Relaxed surfaces of CrNi5 (C2/m)

Miller indices refer to the conventional cell with roughly a = 7.8 Å, b = 3.5 Å, c = 5.0 Å, beta = 108.4°. A slab's termination, or an adsorbate's site, needn't be the most stable one. Unless it was free, the lattice is the bulk crystal's, which may come from another functional.

A (11-1) slab (8 Cr and 40 Ni atoms), relaxed in r2SCAN+rVV10 with the first 20 atoms held:
48
Lattice="5.5118 0 0 2.1835 8.3059 0 0 0 25.0015" pbc="T T F"
Ni 2.761 0.022 10.4
Ni 3.853 4.175 10.4
Ni 4.41 1.812 10.863
Ni 5.502 5.965 10.863
Ni 6.05 3.586 11.334
Ni 7.142 7.739 11.334
Ni 1.087 1.206 11.806
Ni 2.178 5.359 11.806
Ni 2.736 2.996 12.269
Ni 3.828 7.149 12.269
Cr 3.301 0.628 12.733
Cr 4.392 4.781 12.733
Ni 4.957 2.413 13.196
Ni 6.049 6.566 13.196
Ni 5.515 0.05 13.659
Ni 6.606 4.202 13.659
Ni 1.643 1.823 14.131
Ni 2.735 5.976 14.131
Ni 3.283 3.597 14.602
Ni 4.375 7.75 14.602
Cr 6.563 4.15 7.121
Cr 7.655 8.303 7.121
Ni 1.7 1.777 7.691
Ni 2.792 5.93 7.691
Ni 3.321 3.561 8.066
Ni 4.413 7.714 8.066
Ni 3.853 1.184 8.544
Ni 4.945 5.337 8.544
Ni 5.469 2.949 8.979
Ni 6.56 7.102 8.979
Ni 0.523 0.599 9.494
Ni 1.615 4.752 9.494
Cr 2.206 2.395 9.91
Cr 3.298 6.548 9.91
Ni 3.853 1.224 15.048
Ni 4.944 5.377 15.048
Cr 5.517 3.018 15.509
Cr 6.609 7.171 15.509
Ni 0.61 0.653 16.017
Ni 1.702 4.806 16.017
Ni 2.249 2.429 16.466
Ni 3.341 6.582 16.466
Ni 2.77 0.045 16.918
Ni 3.862 4.198 16.918
Ni 4.439 1.779 17.335
Ni 5.53 5.932 17.335
Ni 6.061 3.635 17.72
Ni 7.153 7.788 17.72
